Relaxed structures: Fm-3m Ag(100) on Pm-3m NdZn(100)

8 cells of Ag(100) on 5 of NdZn(100), with [010] along [012]; the film is strained by +0.0% and +0.0% in the plane and −0.1% along its normal. The learned potential PET-MAD placed the film on the substrate, for up to three pairs of terminations. DFT then relaxed up to 6 Å on each side of the interface, with the rest of the substrate held and the rest of the film rigid, and the same atoms of each slab alone.

The interface (Ag48Nd20Zn20), relaxed in r2SCAN+rVV10:
88
Lattice="3.6519 7.3038 0 -7.3038 3.6519 0 0 0 38.4" pbc="T T F"
Nd -3.648 3.644 6.785
Nd 0.004 3.644 6.785
Nd -3.648 7.296 6.785
Nd 0.004 7.296 6.785
Nd -3.648 10.948 6.785
Zn -1.821 1.821 8.524
Zn -5.473 5.473 8.524
Zn -1.821 5.473 8.524
Zn 1.831 5.473 8.524
Zn -1.821 9.125 8.524
Nd -3.653 3.65 10.508
Nd -0.001 3.65 10.508
Nd -3.653 7.302 10.508
Nd -0.001 7.302 10.508
Nd 3.651 7.302 10.508
Zn -1.826 1.826 12.382
Zn -5.478 5.478 12.382
Zn -1.826 5.478 12.382
Zn 1.826 5.478 12.382
Zn -1.826 9.13 12.382
Nd 0 0 14.208
Nd -3.652 3.652 14.208
Nd 0 3.652 14.208
Nd -3.652 7.304 14.208
Nd 0 7.304 14.208
Zn -5.47 5.465 15.963
Zn -2.054 1.864 16.138
Zn -1.623 5.375 16.127
Zn 1.489 5.5 16.109
Zn -1.416 9.169 16.213
Nd 3.637 7.288 17.412
Nd -3.642 7.366 17.396
Nd -3.429 3.685 18.218
Nd 0.142 3.714 18.24
Nd -0.417 7.111 18.491
Zn 2.481 5.533 19.549
Zn -2.068 9.588 19.517
Zn -1.597 1.179 19.561
Zn -5.941 5.071 19.615
Zn -3.545 6.206 19.983
Ag -1.566 5.248 21.208
Ag 0.069 9.031 21.209
Ag -5.493 7.268 21.334
Ag -0.785 2.651 21.425
Ag 0.935 6.345 21.392
Ag -3.598 10.83 21.39
Ag -4.421 4.326 21.544
Ag -2.598 8.056 21.477
Ag -3.553 6.252 23.416
Ag 1.899 8.105 23.437
Ag -4.477 9.008 23.438
Ag -2.605 3.511 23.465
Ag 0.099 4.466 23.471
Ag -6.296 5.357 23.451
Ag -0.821 7.168 23.455
Ag -1.743 9.891 23.488
Ag -0.812 2.612 25.474
Ag -4.468 4.443 25.46
Ag -1.736 5.355 25.473
Ag 1.009 6.271 25.475
Ag -5.378 7.178 25.462
Ag -2.657 8.079 25.473
Ag 0.095 9.001 25.469
Ag -3.566 10.834 25.469
Ag -2.647 3.528 27.495
Ag 0.092 4.441 27.495
Ag -6.299 5.354 27.495
Ag -3.56 6.267 27.495
Ag -0.821 7.18 27.495
Ag 1.918 8.092 27.495
Ag -4.473 9.005 27.495
Ag -1.734 9.918 27.495
Ag -0.824 2.613 29.541
Ag -4.476 4.439 29.541
Ag -1.737 5.352 29.541
Ag 1.002 6.265 29.541
Ag -5.389 7.178 29.541
Ag -2.65 8.091 29.541
Ag 0.089 9.004 29.541
Ag -3.563 10.83 29.541
Ag -2.651 3.528 31.548
Ag 0.088 4.441 31.548
Ag -6.303 5.354 31.548
Ag -3.564 6.266 31.548
Ag -0.826 7.179 31.548
Ag 1.913 8.093 31.548
Ag -4.477 9.005 31.548
Ag -1.738 9.918 31.548

The strained slab of Fm-3m Ag(100) alone (Ag48), relaxed in r2SCAN+rVV10:
48
Lattice="3.6519 7.3038 0 -7.3038 3.6519 0 0 0 24" pbc="T T F"
Ag -0.859 2.637 6.947
Ag -4.511 4.463 6.947
Ag -1.772 5.376 6.947
Ag 0.967 6.289 6.947
Ag -5.424 7.202 6.947
Ag -2.685 8.115 6.947
Ag 0.054 9.028 6.947
Ag -3.598 10.854 6.947
Ag -2.685 3.549 8.957
Ag 0.054 4.462 8.957
Ag -6.337 5.375 8.957
Ag -3.598 6.288 8.957
Ag -0.859 7.201 8.957
Ag 1.88 8.114 8.957
Ag -4.511 9.027 8.957
Ag -1.772 9.94 8.957
Ag -0.858 2.636 10.982
Ag -4.51 4.462 10.982
Ag -1.771 5.375 10.982
Ag 0.968 6.288 10.982
Ag -5.423 7.201 10.982
Ag -2.684 8.114 10.982
Ag 0.055 9.027 10.982
Ag -3.597 10.853 10.982
Ag -2.683 3.549 13.017
Ag 0.056 4.462 13.017
Ag -6.335 5.375 13.017
Ag -3.596 6.288 13.017
Ag -0.857 7.201 13.017
Ag 1.882 8.114 13.017
Ag -4.509 9.027 13.017
Ag -1.77 9.94 13.017
Ag -0.86 2.635 15.063
Ag -4.512 4.461 15.063
Ag -1.773 5.374 15.063
Ag 0.966 6.287 15.063
Ag -5.425 7.2 15.063
Ag -2.686 8.113 15.063
Ag 0.053 9.026 15.063
Ag -3.599 10.852 15.063
Ag -2.687 3.549 17.071
Ag 0.052 4.462 17.071
Ag -6.339 5.375 17.071
Ag -3.6 6.288 17.071
Ag -0.861 7.201 17.071
Ag 1.878 8.114 17.071
Ag -4.513 9.027 17.071
Ag -1.774 9.94 17.071

The interface (Ag48Nd20Zn20), relaxed in r2SCAN+rVV10:
88
Lattice="3.6519 7.3038 0 -7.3038 3.6519 0 0 0 40.32" pbc="T T F"
Zn -1.818 1.819 7.203
Zn -5.47 5.471 7.203
Zn -1.818 5.471 7.203
Zn 1.834 5.471 7.203
Zn -1.818 9.123 7.203
Nd -3.648 3.645 8.946
Nd 0.004 3.645 8.946
Nd -3.648 7.297 8.946
Nd 0.004 7.297 8.946
Nd -3.648 10.949 8.946
Zn -1.821 1.824 10.85
Zn -5.473 5.476 10.85
Zn -1.821 5.476 10.85
Zn 1.831 5.476 10.85
Zn -1.821 9.128 10.85
Nd 0 0 12.769
Nd -3.652 3.652 12.769
Nd 0 3.652 12.769
Nd -3.652 7.304 12.769
Nd 0 7.304 12.769
Zn -1.826 1.826 14.595
Zn -5.478 5.478 14.595
Zn -1.826 5.478 14.595
Zn 1.826 5.478 14.595
Zn -1.826 9.13 14.595
Nd 0 7.303 16.348
Nd -0.013 3.646 16.389
Nd -3.641 3.658 16.388
Nd -3.658 7.316 16.386
Nd -3.644 10.945 16.391
Zn -5.474 5.484 18.125
Zn -1.865 1.774 18.184
Zn -1.794 5.532 18.189
Zn 1.776 5.51 18.182
Zn -1.771 9.089 18.192
Nd -0.045 3.533 19.971
Nd -7.185 3.622 19.969
Nd -3.621 3.764 19.963
Nd -3.765 7.35 19.968
Nd 0.01 7.294 19.994
Ag -5.507 5.509 22.194
Ag -1.063 1.026 22.515
Ag -4.675 2.68 22.54
Ag 0.93 4.709 22.538
Ag -1.864 3.708 22.553
Ag -2.686 6.378 22.564
Ag -3.703 9.169 22.554
Ag -0.05 7.351 22.858
Ag 0.011 2.79 24.515
Ag -6.45 3.753 24.514
Ag -3.752 4.596 24.525
Ag -4.604 7.293 24.526
Ag -2.779 1.936 24.646
Ag 1.844 6.44 24.647
Ag -0.953 5.459 24.656
Ag -1.936 8.267 24.656
Ag -0.935 0.981 26.608
Ag -4.631 2.807 26.608
Ag -1.87 3.696 26.621
Ag 0.89 4.587 26.61
Ag -5.525 5.521 26.599
Ag -2.807 6.415 26.609
Ag -0.044 7.351 26.603
Ag -3.699 9.178 26.622
Ag -2.784 1.871 28.636
Ag -0.045 2.784 28.636
Ag -6.436 3.697 28.636
Ag -3.697 4.61 28.636
Ag -0.958 5.523 28.636
Ag 1.781 6.436 28.636
Ag -4.61 7.349 28.636
Ag -1.871 8.262 28.636
Ag -0.961 0.957 30.681
Ag -4.613 2.783 30.681
Ag -1.874 3.696 30.681
Ag 0.865 4.609 30.681
Ag -5.526 5.522 30.681
Ag -2.787 6.435 30.681
Ag -0.048 7.348 30.681
Ag -3.7 9.174 30.681
Ag -2.788 1.871 32.689
Ag -0.049 2.785 32.689
Ag -6.44 3.697 32.689
Ag -3.701 4.61 32.689
Ag -0.962 5.523 32.689
Ag 1.777 6.436 32.689
Ag -4.614 7.349 32.689
Ag -1.875 8.262 32.689
